Relaxed structures from a DFT study of these cases:
- MoF6 adsorbed on a full inhibitor layer of butylphosphonic acid (bound by BuPO3H2 + OH* → PC4H10O3* + H2O; 3.4 per nm²) on amorphous SiO2 with 4.1 OH per nm²
- the reaction [C4H9O3P]H* + MoF6 → [C4H9O3P]MoF5* + HF at a full inhibitor layer of butylphosphonic acid (bound by BuPO3H2 + OH* → PC4H10O3* + H2O; 3.4 per nm²) on amorphous SiO2 with 4.1 OH per nm²
- the reaction MoF6 → MoF5* + F* at a full inhibitor layer of butylphosphonic acid (bound by BuPO3H2 + OH* → PC4H10O3* + H2O; 3.4 per nm²) on amorphous SiO2 with 4.1 OH per nm²
- the reaction O-H* + MoF6 → O-MoF5* + HF at a full inhibitor layer of butylphosphonic acid (bound by BuPO3H2 + OH* → PC4H10O3* + H2O; 3.4 per nm²) on amorphous SiO2 with 4.1 OH per nm²
- MoF6 adsorbed on a full inhibitor layer of butylphosphonic acid (bound by BuPO3H2 + OH* → PC4H10O3* + H2O; 3.4 per nm²), less one molecule per cell, on amorphous SiO2 with 4.1 OH per nm²
- the reaction [C4H9O3P]H* + MoF6 → [C4H9O3P]MoF5* + HF at a full inhibitor layer of butylphosphonic acid (bound by BuPO3H2 + OH* → PC4H10O3* + H2O; 3.4 per nm²), less one molecule per cell, on amorphous SiO2 with 4.1 OH per nm²
- the reaction O-H* + MoF6 → O-MoF5* + HF at a full inhibitor layer of butylphosphonic acid (bound by BuPO3H2 + OH* → PC4H10O3* + H2O; 3.4 per nm²), less one molecule per cell, on amorphous SiO2 with 4.1 OH per nm²
- the reaction MoF6 → MoF5* + F* at a full inhibitor layer of butylphosphonic acid (bound by BuPO3H2 + OH* → PC4H10O3* + H2O; 3.4 per nm²), less one molecule per cell, on amorphous SiO2 with 4.1 OH per nm²

They can include metastable forms and reference structures, such as a clean host or a free molecule. Learned potentials proposed many of the starting structures, and made any amorphous part.

A slab (C20F5H56MoO70P5Si29), relaxed in r2SCAN+rVV10 with the first 34 atoms held:
186
Lattice="12.0481 0 0 -0.1842 12.0409 0 0 0 30" pbc="T T F"
H 6.495 8.504 6
H 1.397 2.37 6.221
H 5.891 4.253 6.189
H 11.44 11.547 6.236
O 0.269 11.591 6.618
O 0.771 2.226 6.933
O 8.161 3.645 7.092
H 10.633 4.226 7.212
Si 6.606 3.958 7.436
Si 6.571 8.685 7.449
Si 0.771 0.764 7.654
O 7.192 10.182 7.744
H 2.94 4.14 7.884
Si 9.444 3.98 8.027
O 5.941 2.668 8.148
O 7.549 7.546 8.092
O 5.076 8.57 8.086
O 2.237 0.405 8.21
O 6.488 5.182 8.481
O 9.145 0.083 8.704
O 11.695 0.874 8.784
O 9.067 5.368 8.81
O 3.884 10.753 8.875
O 9.703 2.679 8.951
Si 7.654 6.183 8.968
Si 7.948 10.878 9.001
Si 3.326 0.06 9.346
Si 10.2 1.178 9.301
Si 4.285 9.267 9.312
O 8.806 9.659 9.647
O 2.968 8.441 9.835
O 6.863 11.426 10.101
O 5.329 9.28 10.562
O 2.308 11.819 10.685
Si 2.988 4.298 9.332
O 3.046 5.897 9.438
O 4.48 1.152 9.656
Si 5.347 2.515 9.65
O 4.344 3.722 9.994
O 1.754 3.66 10.171
O 7.34 6.431 10.537
Si 2.863 7.015 10.556
O 6.551 2.648 10.727
O 10.281 1.076 10.903
O 1.409 6.764 11.239
Si 9.229 9.505 11.219
O 10.697 10.061 11.514
O 11.726 3.196 11.628
O 4.135 7.03 11.577
Si 1.29 3.315 11.694
O 9.011 7.989 11.748
Si 7.113 11.486 11.703
O 9.023 3.163 11.799
Si 4.972 8.398 11.914
Si 10.417 2.298 11.98
Si 7.556 2.493 11.98
Si 7.68 7.084 11.963
Si 2.023 0.326 12.134
O 7.802 0.899 12.147
O 8.234 10.418 12.094
O 2.047 1.96 12.194
O 0.318 11.923 12.335
O 6.412 7.956 12.508
O 1.682 4.59 12.671
Si 1.178 6.14 12.718
O 5.895 11.098 12.706
Si 11.391 10.745 12.822
O 3.982 9.228 12.884
O 7.98 5.962 13.115
O 2.778 11.621 13.235
O 11.71 6.151 13.328
O 0.283 9.504 13.321
O 10.604 1.732 13.439
O 6.908 2.977 13.394
O 1.918 7.256 13.657
Si 3.38 10.301 13.944
O 10.366 11.351 13.913
Si 1.155 8.566 14.287
Si 5.978 11.227 14.328
O 6.412 0.698 14.675
Si 10.071 0.773 14.695
Si 8.322 6.193 14.674
Si 7.179 2.106 14.755
Si 11.277 6.631 14.822
O 9.715 6.984 14.76
O 8.729 1.809 14.947
O 2.315 9.511 14.892
O 4.59 10.707 14.933
O 7.168 10.277 14.979
H 5.537 4.446 15.321
O 5.17 5.362 15.287
O 7.053 7.078 15.292
O 0.081 7.921 15.327
O 3.928 2.267 15.657
O 8.433 4.919 15.689
O 1.665 1.133 15.792
O 11.197 1.206 15.813
H 3.046 1.765 15.785
H 2.437 4.826 15.834
O 6.283 2.889 15.921
O 11.586 5.456 15.924
H 4.003 7.6 15.927
O 9.039 11.723 15.891
O 9.179 9.282 16.145
P 8.213 10.504 16.133
O 2.051 5.635 16.205
P 5.961 6.375 16.186
H 0.399 10.547 16.226
H 8.894 8.435 16.537
P 0.444 0.831 16.593
H 5.282 8.601 16.599
P 5.052 2.177 16.746
C 4.797 7.624 16.681
P 0.7 5.372 17.018
C 0.128 11.155 17.091
F 9.615 3.454 17.173
O 5.406 0.852 17.28
O 6.615 5.653 17.343
F 8.888 6.821 17.293
H 11.121 10.959 17.299
H 2.867 10.317 17.365
H 6.492 11.273 17.543
H 4.135 4.208 17.608
Mo 8.592 4.92 17.628
O 0.715 4.076 17.709
H 1.199 7.59 17.709
C 7.348 10.598 17.677
H 2.683 12.007 17.722
H 0.397 2.579 17.871
H 6.957 9.591 17.862
H 9.077 0.886 17.963
O 0.326 1.584 17.957
H 11.569 7.169 18.004
C 4.58 3.313 18.051
C 0.546 6.804 18.095
C 4.234 7.397 18.093
C 2.487 11.012 18.123
F 7.565 3.524 18.243
H 3.933 6.351 18.208
H 3.319 7.991 18.181
C 0.987 10.806 18.31
H 2.673 2.348 18.421
F 10.222 5.245 18.452
H 5.462 3.621 18.609
H 0.787 9.764 18.577
H 9.197 10.56 18.835
C 8.606 0.544 18.887
H 7.62 1.018 18.919
C 8.226 11.071 18.85
C 3.574 2.62 18.978
H 6.167 7.32 19.057
C 5.191 7.786 19.215
H 5.338 8.871 19.191
H 0.648 11.41 19.157
H 4.012 1.689 19.346
F 8.065 5.586 19.291
H 4.314 11.056 19.283
C 3.252 10.851 19.427
C 0.855 6.462 19.554
H 1.914 6.21 19.656
H 2.862 4.48 19.755
H 0.297 5.566 19.836
H 3.145 9.844 19.841
H 7.735 10.75 19.774
H 10.444 0.537 20.039
C 9.448 0.987 20.074
H 9.583 2.07 20.071
C 3.187 3.513 20.147
H 2.878 11.551 20.179
H 1.138 8.471 20.284
H 1.174 2.761 20.402
H 11.529 7.903 20.366
C 0.523 7.595 20.515
H 4.55 6.287 20.638
C 4.655 7.372 20.578
H 4.075 3.708 20.761
H 3.673 7.814 20.769
H 8.982 0.707 21.022
C 2.076 2.917 20.998
H 2.373 1.949 21.41
H 5.323 7.688 21.38
H 1.82 3.57 21.835
C 0.741 7.182 21.964
H 1.775 6.871 22.131
H 0.097 6.34 22.229
H 0.523 8 22.652

A slab (C20H57O70P5Si29), relaxed in r2SCAN+rVV10 with the first 34 atoms held:
181
Lattice="12.0481 0 0 -0.1842 12.0409 0 0 0 30" pbc="T T F"
H 6.495 8.504 6
H 1.397 2.37 6.221
H 5.891 4.253 6.189
H 11.44 11.547 6.236
O 0.269 11.591 6.618
O 0.771 2.226 6.933
O 8.161 3.645 7.092
H 10.633 4.226 7.212
Si 6.606 3.958 7.436
Si 6.571 8.685 7.449
Si 0.771 0.764 7.654
O 7.192 10.182 7.744
H 2.94 4.14 7.884
Si 9.444 3.98 8.027
O 5.941 2.668 8.148
O 7.549 7.546 8.092
O 5.076 8.57 8.086
O 2.237 0.405 8.21
O 6.488 5.182 8.481
O 9.145 0.083 8.704
O 11.695 0.874 8.784
O 9.067 5.368 8.81
O 3.884 10.753 8.875
O 9.703 2.679 8.951
Si 7.654 6.183 8.968
Si 7.948 10.878 9.001
Si 3.326 0.06 9.346
Si 10.2 1.178 9.301
Si 4.285 9.267 9.312
O 8.806 9.659 9.647
O 2.968 8.441 9.835
O 6.863 11.426 10.101
O 5.329 9.28 10.562
O 2.308 11.819 10.685
Si 2.977 4.284 9.334
O 3.021 5.883 9.447
O 4.48 1.152 9.658
Si 5.349 2.516 9.656
O 4.339 3.719 9.993
O 1.746 3.618 10.162
O 7.328 6.458 10.526
Si 2.873 7.014 10.555
O 6.537 2.651 10.756
O 10.285 1.063 10.902
Si 9.226 9.501 11.215
O 1.429 6.791 11.259
O 10.706 10.037 11.495
O 4.155 7.023 11.564
O 11.72 3.172 11.662
Si 1.284 3.294 11.692
Si 7.11 11.486 11.704
O 9.023 3.15 11.8
O 9.015 7.992 11.75
Si 4.98 8.394 11.912
Si 10.405 2.273 11.994
Si 7.553 2.489 12.005
Si 7.682 7.09 11.961
Si 2.018 0.302 12.138
O 8.231 10.415 12.088
O 7.803 0.894 12.154
O 2.023 1.933 12.21
O 0.328 11.861 12.377
O 6.416 7.961 12.523
O 1.702 4.576 12.64
Si 1.207 6.124 12.717
O 5.879 11.124 12.701
Si 11.391 10.674 12.823
O 3.971 9.216 12.875
O 8.007 5.948 13.06
O 11.726 6.149 13.283
O 0.243 9.417 13.347
O 2.778 11.617 13.252
O 10.557 1.683 13.449
O 6.955 2.962 13.442
O 1.94 7.207 13.706
Si 3.378 10.28 13.943
O 10.333 11.271 13.892
Si 1.146 8.511 14.323
Si 5.941 11.312 14.32
Si 8.378 5.95 14.626
Si 10.113 0.666 14.697
O 6.226 0.804 14.652
Si 7.209 2.08 14.795
Si 11.344 6.509 14.82
O 9.766 6.736 14.905
O 2.284 9.517 14.883
O 7.226 10.492 14.939
O 4.59 10.694 14.928
O 8.702 1.549 14.994
H 4.534 7.638 15.131
O 8.451 4.465 15.23
O 7.307 6.945 15.405
O 0.093 7.825 15.365
O 5.499 5.225 15.648
O 11.408 1.093 15.653
H 5.955 4.368 15.808
O 11.79 5.251 15.754
H 8.556 8.337 15.794
O 9.097 9.143 15.893
H 9.063 4.252 15.974
O 4.086 2.264 16.11
O 6.491 2.796 16.119
P 8.277 10.454 16.105
O 9.255 11.594 16.071
C 4.807 7.658 16.191
P 6.12 6.464 16.396
H 5.177 8.662 16.412
H 3.209 2.004 16.458
H 0.756 10.931 16.581
H 2.776 7.991 16.744
H 3.251 6.308 16.866
P 0.095 1.044 17.018
O 1.338 1.897 16.967
P 5.346 2.131 17.061
C 3.588 7.333 17.065
O 10.302 3.861 17.222
P 11.468 4.803 17.241
H 1.025 3.29 17.446
C 0.241 11.383 17.435
O 5.68 0.779 17.535
H 11.309 10.904 17.505
H 6.889 9.34 17.575
C 7.386 10.315 17.633
H 6.611 11.09 17.655
O 0.74 4.218 17.802
O 6.639 6.258 17.755
H 10.24 6.735 17.759
H 2.817 10.38 17.783
H 3.039 0.078 17.927
H 10.699 2.405 17.853
H 4.826 4.275 17.939
H -0.077 6.991 17.983
O 11.135 1.539 18.113
C 11.153 6.29 18.174
C 5.107 3.315 18.378
C 2.571 11.208 18.46
H 9.014 0.404 18.564
C 3.803 7.535 18.562
H 4.259 8.518 18.73
H 9.261 9.933 18.677
C 1.069 11.212 18.718
H 3.146 2.464 18.757
H 6.056 3.47 18.898
H 4.518 6.801 18.942
C 8.284 10.39 18.878
H 1.804 8.239 19.004
H 1.993 6.489 19.131
H 0.78 10.272 19.2
C 4.013 2.818 19.33
C 2.487 7.445 19.321
C 8.469 11.816 19.38
H 0.821 12.002 19.436
H 4.45 11.158 19.531
H 7.676 0.173 19.669
H 3.212 4.766 19.695
C 10.982 6.041 19.673
H 7.828 9.78 19.664
C 3.381 11.096 19.741
H 10.171 5.323 19.834
H 4.383 1.953 19.887
H 9.76 7.771 20.019
H 11.893 5.585 20.074
H 11.479 8.056 20.226
C 3.535 3.904 20.284
H 3.179 10.155 20.257
H 10.426 11.507 20.254
C 10.679 7.333 20.422
H 2.629 7.538 20.4
H 3.13 11.908 20.428
H 1.539 3.114 20.549
C 9.442 11.883 20.547
H 9.76 0.867 20.896
H 4.373 4.248 20.901
C 2.387 3.43 21.163
H 9.092 11.28 21.39
H 2.686 2.579 21.78
H 2.039 4.22 21.831
C 10.538 7.114 21.921
H 9.724 6.42 22.139
H 11.454 6.694 22.342
H 10.33 8.049 22.443

A slab (C20H57O70P5Si29), relaxed in r2SCAN+rVV10 with the first 34 atoms held:
181
Lattice="12.0481 0 0 -0.1842 12.0409 0 0 0 30" pbc="T T F"
H 6.495 8.504 6
H 1.397 2.37 6.221
H 5.891 4.253 6.189
H 11.44 11.547 6.236
O 0.269 11.591 6.618
O 0.771 2.226 6.933
O 8.161 3.645 7.092
H 10.633 4.226 7.212
Si 6.606 3.958 7.436
Si 6.571 8.685 7.449
Si 0.771 0.764 7.654
O 7.192 10.182 7.744
H 2.94 4.14 7.884
Si 9.444 3.98 8.027
O 5.941 2.668 8.148
O 7.549 7.546 8.092
O 5.076 8.57 8.086
O 2.237 0.405 8.21
O 6.488 5.182 8.481
O 9.145 0.083 8.704
O 11.695 0.874 8.784
O 9.067 5.368 8.81
O 3.884 10.753 8.875
O 9.703 2.679 8.951
Si 7.654 6.183 8.968
Si 7.948 10.878 9.001
Si 3.326 0.06 9.346
Si 10.2 1.178 9.301
Si 4.285 9.267 9.312
O 8.806 9.659 9.647
O 2.968 8.441 9.835
O 6.863 11.426 10.101
O 5.329 9.28 10.562
O 2.308 11.819 10.685
Si 2.993 4.297 9.33
O 3.008 5.893 9.464
O 4.474 1.162 9.663
Si 5.354 2.522 9.661
O 4.357 3.739 9.99
O 1.775 3.613 10.156
O 7.303 6.474 10.512
Si 2.858 7.024 10.574
O 6.521 2.668 10.789
O 10.324 1.086 10.9
Si 9.195 9.484 11.216
O 1.418 6.805 11.287
O 10.683 10.015 11.459
O 11.721 3.246 11.581
O 4.14 7.034 11.579
Si 1.284 3.313 11.675
O 9.013 7.972 11.747
Si 7.102 11.488 11.715
O 9.039 3.163 11.788
Si 10.442 2.327 11.95
Si 4.986 8.392 11.923
O 7.902 0.885 12.033
Si 7.588 2.46 11.989
Si 7.678 7.073 11.955
Si 2.005 0.308 12.123
O 8.183 10.373 12.101
O 1.994 1.941 12.212
O 0.31 11.86 12.287
O 6.424 7.954 12.527
O 1.679 4.581 12.647
Si 1.149 6.122 12.733
Si 11.457 10.617 12.739
O 5.882 11.303 12.777
O 4.009 9.247 12.891
O 8.019 5.883 12.979
O 0.355 9.385 13.2
O 11.652 6.172 13.26
O 2.72 11.607 13.255
O 10.731 1.739 13.406
O 7.034 2.812 13.485
O 1.893 7.151 13.765
H 4.749 4.79 13.916
O 10.453 11.198 13.873
Si 3.345 10.28 13.952
O 5.095 5.654 14.172
Si 1.122 8.495 14.308
Si 5.896 11.366 14.42
Si 10.258 0.625 14.486
Si 8.52 5.576 14.477
O 9.258 4.163 14.568
O 8.696 0.961 14.687
Si 7.395 1.896 14.799
Si 11.251 6.534 14.805
O 9.638 6.724 14.922
O 2.268 9.48 14.881
O 6.174 0.837 14.951
O 7.084 10.415 14.98
O 4.504 10.763 14.956
O -0.057 7.92 15.278
H 9.629 3.937 15.479
O 7.248 5.76 15.489
H 5.265 7.978 15.469
O 11.822 5.351 15.748
P 5.67 5.669 15.655
H 8.844 8.169 15.717
O 11.115 0.99 15.805
O 7.47 2.817 16.127
O 8.112 8.537 16.243
H 0.718 11.035 16.181
C 5.212 7.27 16.302
P 7.953 10.108 16.28
O 9.222 10.851 16.287
O 5.217 4.518 16.456
H 3.13 6.654 16.462
O 10.228 3.822 16.943
C 3.848 7.278 17.007
H 6.005 7.557 16.997
H 3.451 8.298 16.985
H 11.326 10.406 16.98
C 0.142 11.061 17.113
P 11.719 0.679 17.224
P 11.405 4.713 17.161
H 2.901 10.932 17.262
H 5.245 2.956 17.365
O 0.768 1.646 17.524
H 0.672 2.964 17.628
H 6.003 9.751 17.605
P 7.275 2.489 17.673
O 0.62 4.054 17.715
C 6.92 10.341 17.715
O 5.727 2.227 17.818
H 7.589 4.826 17.799
H 10.109 6.57 17.844
H 6.646 11.4 17.753
H 11.836 6.899 17.959
H 9.635 0.947 18.078
O 8.049 1.303 18.108
H 2.569 0.251 18.234
C 11.066 6.153 18.182
H 1.101 9.524 18.246
C 2.443 11.203 18.221
O 10.589 0.717 18.285
C 1.036 10.618 18.276
C 7.666 4.018 18.529
H 4.463 5.835 18.47
C 3.955 6.803 18.452
H 1.999 5.91 18.64
H 8.718 3.944 18.807
H 8.026 8.911 18.899
H 4.595 7.504 19.004
C 7.703 9.956 18.976
H 8.612 10.565 19.02
C 2.601 6.676 19.133
H 2.052 7.622 19.103
H 0.562 10.867 19.232
H 3.452 9.631 19.335
H 4.312 11.174 19.312
C 3.323 10.717 19.361
H 5.725 4.245 19.451
H 6.928 6.438 19.522
C 6.778 4.307 19.739
C 11.031 5.884 19.685
H 10.283 5.118 19.915
H -0.053 5.474 19.999
H 9.769 7.566 20.125
H 2.706 6.39 20.182
H 11.481 7.911 20.23
H 5.997 9.533 20.219
C 7.054 5.692 20.317
C 6.908 10.141 20.26
H 2.889 10.972 20.332
H 6.583 11.184 20.333
H 6.931 3.545 20.51
C 10.725 7.155 20.469
H 8.101 5.757 20.632
H 5.089 5.978 21.179
H 8.048 8.72 21.436
C 6.137 6.026 21.485
C 7.728 9.764 21.487
H 8.628 10.38 21.558
H 6.327 7.027 21.873
C 10.68 6.925 21.972
H 9.912 6.193 22.236
H 6.274 5.317 22.305
H 11.636 6.545 22.338
H 7.158 9.894 22.408
H 10.458 7.848 22.51

A slab (C20F6H57MoO70P5Si29), relaxed in r2SCAN+rVV10 with the first 34 atoms held:
188
Lattice="12.0481 0 0 -0.1842 12.0409 0 0 0 30" pbc="T T F"
H 6.495 8.504 6
H 1.397 2.37 6.221
H 5.891 4.253 6.189
H 11.44 11.547 6.236
O 0.269 11.591 6.618
O 0.771 2.226 6.933
O 8.161 3.645 7.092
H 10.633 4.226 7.212
Si 6.606 3.958 7.436
Si 6.571 8.685 7.449
Si 0.771 0.764 7.654
O 7.192 10.182 7.744
H 2.94 4.14 7.884
Si 9.444 3.98 8.027
O 5.941 2.668 8.148
O 7.549 7.546 8.092
O 5.076 8.57 8.086
O 2.237 0.405 8.21
O 6.488 5.182 8.481
O 9.145 0.083 8.704
O 11.695 0.874 8.784
O 9.067 5.368 8.81
O 3.884 10.753 8.875
O 9.703 2.679 8.951
Si 7.654 6.183 8.968
Si 7.948 10.878 9.001
Si 3.326 0.06 9.346
Si 10.2 1.178 9.301
Si 4.285 9.267 9.312
O 8.806 9.659 9.647
O 2.968 8.441 9.835
O 6.863 11.426 10.101
O 5.329 9.28 10.562
O 2.308 11.819 10.685
Si 2.896 4.295 9.343
O 4.444 1.18 9.647
Si 5.298 2.551 9.645
O 2.748 5.865 9.603
O 4.288 3.767 9.952
O 1.688 3.533 10.145
O 7.408 6.401 10.525
Si 2.777 7.084 10.635
O 6.413 2.694 10.806
O 10.312 1.135 10.908
Si 9.236 9.528 11.226
O 11.466 3.485 11.439
O 1.316 7.157 11.36
O 4.129 7.028 11.543
O 10.707 10.111 11.55
Si 1.007 3.588 11.606
O 8.891 3.209 11.738
O 9.149 7.985 11.7
Si 7.073 11.491 11.712
Si 10.312 2.435 11.895
Si 7.86 7.027 11.928
Si 5.115 8.281 11.941
O 7.822 0.911 12.034
Si 7.469 2.481 12.003
O 8.175 10.385 12.096
Si 2.073 11.687 12.234
O 6.595 7.889 12.413
O 1.444 4.887 12.481
O 0.5 11.791 12.497
O 1.548 2.389 12.581
Si 0.947 6.403 12.746
O 2.622 10.278 12.74
O 5.789 11.302 12.69
Si 11.431 10.683 12.886
F 3.222 0.685 12.979
O 8.187 5.878 12.993
F 3.683 3.31 13.329
O 10.657 1.894 13.359
O 11.49 6.378 13.373
O 4.491 8.783 13.36
O 6.958 2.872 13.498
O 0.14 9.431 13.564
H 4.602 4.825 13.778
O 1.758 7.242 13.863
O 10.387 11.375 13.897
Si 3.438 9.785 14.044
O 5.032 5.644 14.08
Mo 2.207 2.65 14.319
Si 5.727 11.415 14.328
Si 10.171 0.804 14.456
Si 8.485 5.571 14.546
O 8.594 1.008 14.619
Si 1.015 8.525 14.569
F 0.513 3.206 14.734
O 9.227 4.162 14.684
F 1.463 1.013 14.77
Si 7.288 1.925 14.796
O 4.271 10.918 14.814
O 6.066 0.868 14.877
O 6.873 10.426 14.908
Si 11.147 6.593 14.971
O 9.533 6.741 15.102
O 2.315 9.309 15.132
F 2.519 4.201 15.247
F 3.519 1.942 15.376
O 7.134 5.728 15.437
H 9.549 3.969 15.618
P 5.562 5.526 15.567
O -0.12 7.91 15.553
H 5.129 7.818 15.699
H 8.576 8.134 15.802
O 10.893 1.147 15.853
O 11.731 5.378 15.856
O 7.414 2.756 16.179
O 5.168 4.268 16.225
H 2.91 6.579 16.212
O 7.758 8.494 16.189
P 7.647 10.069 16.258
H 0.75 11.171 16.32
C 5.023 7.001 16.419
O 8.937 10.762 16.373
H 11.132 10.558 16.486
C 3.599 6.923 16.99
C -0.108 11.086 16.996
O 10.078 3.993 17.138
P 11.533 0.719 17.23
H 5.099 2.765 17.19
H 5.757 7.201 17.203
H 3.295 7.946 17.242
P 11.325 4.794 17.297
H 5.539 9.781 17.299
O 0.612 1.639 17.568
C 6.464 10.299 17.575
H 6.251 11.37 17.636
O 5.549 2.056 17.704
P 7.101 2.321 17.678
H 0.525 2.985 17.724
O 0.51 4.058 17.829
H 10.376 6.897 17.836
H 3.607 4.996 17.965
H 0.451 9.287 17.994
H 9.442 0.835 18.09
O 7.85 1.109 18.084
H 7.109 4.647 18.162
C 3.439 6.042 18.23
H 0.04 6.82 18.229
H 2.366 10.886 18.215
O 10.421 0.743 18.308
C 11.145 6.269 18.303
C 0.291 10.337 18.269
H 2.394 6.103 18.549
C 7.436 3.749 18.694
H 8.523 3.802 18.782
H 7.193 8.711 18.837
C 6.999 9.787 18.912
C 1.549 10.867 18.946
H 11.5 10.343 18.973
H 7.958 10.27 19.125
H 5.398 6.259 19.169
H 1.396 11.905 19.251
C 4.342 6.442 19.389
H 4.234 7.504 19.633
H 9.841 5.458 19.812
C 10.786 6.006 19.762
H 5.03 9.696 19.762
H 5.674 3.733 19.943
H 2.132 8.982 19.854
C 6.757 3.634 20.063
H 9.916 7.95 20.075
C 1.943 10.02 20.148
C 6.025 10.047 20.055
H 11.546 5.364 20.217
H 5.935 11.128 20.206
H 4.103 5.87 20.288
H 6.931 2.637 20.482
H 11.613 7.849 20.493
H 7.194 5.676 20.583
C 10.664 7.306 20.553
H 2.847 10.401 20.627
H 1.148 10.01 20.898
C 7.272 4.682 21.041
H 8.339 4.508 21.213
H 6.512 8.276 21.206
C 6.45 9.359 21.345
H 7.434 9.702 21.673
C 10.29 7.073 22.011
H 9.318 6.582 22.093
H 5.465 4.854 22.227
H 5.743 9.548 22.155
C 6.531 4.667 22.37
H 11.026 6.436 22.507
H 10.236 8.013 22.563
H 6.635 3.697 22.862
H 6.914 5.43 23.05

A slab (C20F6H57MoO70P5Si29), relaxed in r2SCAN+rVV10 with the first 34 atoms held:
188
Lattice="12.0481 0 0 -0.1842 12.0409 0 0 0 30" pbc="T T F"
H 6.495 8.504 6
H 1.397 2.37 6.221
H 5.891 4.253 6.189
H 11.44 11.547 6.236
O 0.269 11.591 6.618
O 0.771 2.226 6.933
O 8.161 3.645 7.092
H 10.633 4.226 7.212
Si 6.606 3.958 7.436
Si 6.571 8.685 7.449
Si 0.771 0.764 7.654
O 7.192 10.182 7.744
H 2.94 4.14 7.884
Si 9.444 3.98 8.027
O 5.941 2.668 8.148
O 7.549 7.546 8.092
O 5.076 8.57 8.086
O 2.237 0.405 8.21
O 6.488 5.182 8.481
O 9.145 0.083 8.704
O 11.695 0.874 8.784
O 9.067 5.368 8.81
O 3.884 10.753 8.875
O 9.703 2.679 8.951
Si 7.654 6.183 8.968
Si 7.948 10.878 9.001
Si 3.326 0.06 9.346
Si 10.2 1.178 9.301
Si 4.285 9.267 9.312
O 8.806 9.659 9.647
O 2.968 8.441 9.835
O 6.863 11.426 10.101
O 5.329 9.28 10.562
O 2.308 11.819 10.685
Si 2.895 4.296 9.342
O 4.443 1.18 9.647
Si 5.296 2.551 9.645
O 2.745 5.866 9.604
O 4.286 3.768 9.951
O 1.685 3.534 10.142
O 7.407 6.402 10.524
Si 2.776 7.084 10.635
O 6.411 2.695 10.807
O 10.31 1.136 10.908
Si 9.238 9.528 11.226
O 11.46 3.49 11.434
O 1.317 7.159 11.364
O 4.13 7.027 11.542
Si 1.001 3.592 11.602
O 10.708 10.111 11.554
O 8.887 3.21 11.74
O 9.15 7.986 11.698
Si 7.073 11.49 11.712
Si 10.309 2.438 11.893
Si 7.861 7.027 11.927
Si 5.115 8.28 11.94
O 7.82 0.911 12.036
Si 7.466 2.481 12.004
O 8.178 10.387 12.095
Si 2.071 11.689 12.234
O 6.596 7.889 12.413
O 1.441 4.886 12.481
O 0.499 11.793 12.497
O 1.537 2.389 12.576
Si 0.947 6.404 12.75
O 2.621 10.283 12.744
O 5.792 11.296 12.691
Si 11.431 10.685 12.891
F 3.217 0.692 12.979
O 8.191 5.878 12.991
F 3.679 3.307 13.314
O 10.659 1.9 13.357
O 11.49 6.377 13.379
O 4.489 8.783 13.357
O 6.955 2.872 13.5
O 0.143 9.435 13.57
H 4.61 4.832 13.751
O 1.759 7.241 13.868
O 10.39 11.381 13.902
Si 3.439 9.786 14.046
O 5.04 5.651 14.054
Mo 2.205 2.651 14.309
Si 5.733 11.406 14.33
Si 10.174 0.812 14.456
Si 8.486 5.579 14.546
O 8.597 1.016 14.618
Si 1.016 8.525 14.574
F 0.514 3.21 14.731
O 9.225 4.168 14.691
F 1.462 1.016 14.769
Si 7.287 1.925 14.796
O 4.273 10.917 14.815
O 6.073 0.86 14.878
O 6.873 10.408 14.909
Si 11.144 6.596 14.975
O 9.53 6.752 15.102
O 2.318 9.307 15.136
F 2.523 4.206 15.227
F 3.518 1.946 15.367
O 7.13 5.74 15.43
P 5.559 5.532 15.546
H 9.539 3.98 15.628
O -0.119 7.912 15.557
H 5.074 7.815 15.663
O 10.897 1.165 15.85
O 11.721 5.381 15.866
H 8.565 8.148 15.852
O 7.408 2.755 16.181
O 5.161 4.269 16.193
H 2.926 6.426 16.304
O 7.761 8.514 16.261
P 7.638 10.092 16.277
C 5.013 7.006 16.396
O 8.923 10.798 16.381
H 0.75 11.174 16.357
H 11.121 10.585 16.501
C 3.614 6.884 17.021
C -0.12 11.108 17.019
P 11.529 0.746 17.234
H 5.077 2.751 17.165
O 10.055 4.023 17.159
H 5.769 7.233 17.151
H 3.241 7.898 17.207
P 11.306 4.819 17.314
H 5.556 9.749 17.349
H 6.139 11.411 17.525
O 0.608 1.667 17.571
C 6.438 10.36 17.57
O 5.529 2.049 17.686
P 7.079 2.331 17.68
H 0.51 3.014 17.744
H 10.425 6.969 17.77
O 0.486 4.085 17.86
H 9.433 0.872 18.091
O 7.835 1.131 18.109
H 0.348 9.306 18.064
H 7.032 4.66 18.159
H 3.992 5.098 18.165
O 10.411 0.785 18.306
C 3.587 6.099 18.333
C 11.13 6.312 18.295
H 0.053 6.818 18.277
C 0.243 10.37 18.31
H 2.356 10.759 18.264
H 2.542 5.952 18.624
C 7.38 3.77 18.691
H 8.465 3.847 18.784
H 7.265 8.975 19.005
C 7.003 10.039 18.953
H 11.454 10.438 19.012
C 1.526 10.853 18.976
H 7.927 10.606 19.101
H 5.398 6.922 19.241
H 1.448 11.919 19.204
C 4.335 6.792 19.465
H 9.681 5.601 19.717
C 10.653 6.103 19.729
H 3.92 7.783 19.663
H 5.612 3.698 19.929
H 9.873 8.099 19.9
H 5.064 9.869 19.863
H 1.912 8.995 20.03
H 5.805 11.451 20.028
C 6.697 3.636 20.056
C 6.015 10.377 20.061
C 1.833 10.066 20.242
H 11.344 5.44 20.259
H 4.273 6.215 20.39
H 6.902 2.646 20.478
C 10.532 7.432 20.469
H 11.512 7.922 20.486
H 7.038 5.693 20.584
H 2.771 10.386 20.699
C 7.165 4.702 21.038
H 1.04 10.194 20.984
H 8.239 4.579 21.212
C 6.537 9.981 21.434
H 6.725 8.904 21.484
H 7.478 10.491 21.653
H 9 6.849 21.888
C 10.005 7.277 21.889
H 5.347 4.78 22.218
H 5.827 10.232 22.224
C 6.421 4.644 22.364
H 9.957 8.238 22.402
H 10.646 6.616 22.477
H 6.566 3.676 22.85
H 6.766 5.417 23.052
